Relaxed crystal structures

TbAg2In (Fm-3m), relaxed in PBE:
{"group": "Fm-3m", "cell": {"a": 7.018}, "sites": [["Tb", "4a", 0, 0, 0], ["Ag", "8c", 0.25, 0.25, 0.25], ["In", "4b", 0.5, 0.5, 0.5]]}

ScAg2Al (Fm-3m), relaxed in PBE:
{"group": "Fm-3m", "cell": {"a": 6.609}, "sites": [["Sc", "4a", 0, 0, 0], ["Ag", "8c", 0.25, 0.25, 0.25], ["Al", "4b", 0.5, 0.5, 0.5]]}

LiAg2Al (Fm-3m), relaxed in PBE:
{"group": "Fm-3m", "cell": {"a": 6.342}, "sites": [["Li", "4a", 0, 0, 0], ["Ag", "8c", 0.25, 0.25, 0.25], ["Al", "4b", 0.5, 0.5, 0.5]]}

Li2AgSn (Fm-3m), relaxed in PBE:
{"group": "Fm-3m", "cell": {"a": 6.529}, "sites": [["Ag", "4a", 0, 0, 0], ["Li", "8c", 0.25, 0.25, 0.25], ["Sn", "4b", 0.5, 0.5, 0.5]]}

ScPd2Ag (Fm-3m), relaxed in PBE:
{"group": "Fm-3m", "cell": {"a": 6.489}, "sites": [["Sc", "4a", 0, 0, 0], ["Pd", "8c", 0.25, 0.25, 0.25], ["Ag", "4b", 0.5, 0.5, 0.5]]}

Mg2PtAg (Fm-3m), relaxed in PBE:
{"group": "Fm-3m", "cell": {"a": 6.488}, "sites": [["Pt", "4a", 0, 0, 0], ["Mg", "8c", 0.25, 0.25, 0.25], ["Ag", "4b", 0.5, 0.5, 0.5]]}

Mg2Pt (I4/mcm), relaxed in PBE:
{"group": "I4/mcm", "cell": {"a": 6.367, "c": 5.68}, "sites": [["Pt", "4a", 0, 0, 0.25], ["Mg", "8h", 0.1819, 0.6819, 0]]}

Sc2IrAg (Fm-3m), relaxed in PBE:
{"group": "Fm-3m", "cell": {"a": 6.637}, "sites": [["Ir", "4a", 0, 0, 0], ["Sc", "8c", 0.25, 0.25, 0.25], ["Ag", "4b", 0.5, 0.5, 0.5]]}

ScPt2Ag (Fm-3m), relaxed in PBE:
{"group": "Fm-3m", "cell": {"a": 6.499}, "sites": [["Sc", "4a", 0, 0, 0], ["Pt", "8c", 0.25, 0.25, 0.25], ["Ag", "4b", 0.5, 0.5, 0.5]]}

MgAg2Zn (Fm-3m), relaxed in PBE:
{"group": "Fm-3m", "cell": {"a": 6.498}, "sites": [["Mg", "4a", 0, 0, 0], ["Ag", "8c", 0.25, 0.25, 0.25], ["Zn", "4b", 0.5, 0.5, 0.5]]}

Mg2RhAg (Fm-3m), relaxed in PBE:
{"group": "Fm-3m", "cell": {"a": 6.424}, "sites": [["Rh", "4a", 0, 0, 0], ["Mg", "8c", 0.25, 0.25, 0.25], ["Ag", "4b", 0.5, 0.5, 0.5]]}

AgAuZn2 (Fm-3m), relaxed in PBE:
{"group": "Fm-3m", "cell": {"a": 6.363}, "sites": [["Au", "4a", 0, 0, 0], ["Zn", "8c", 0.25, 0.25, 0.25], ["Ag", "4b", 0.5, 0.5, 0.5]]}
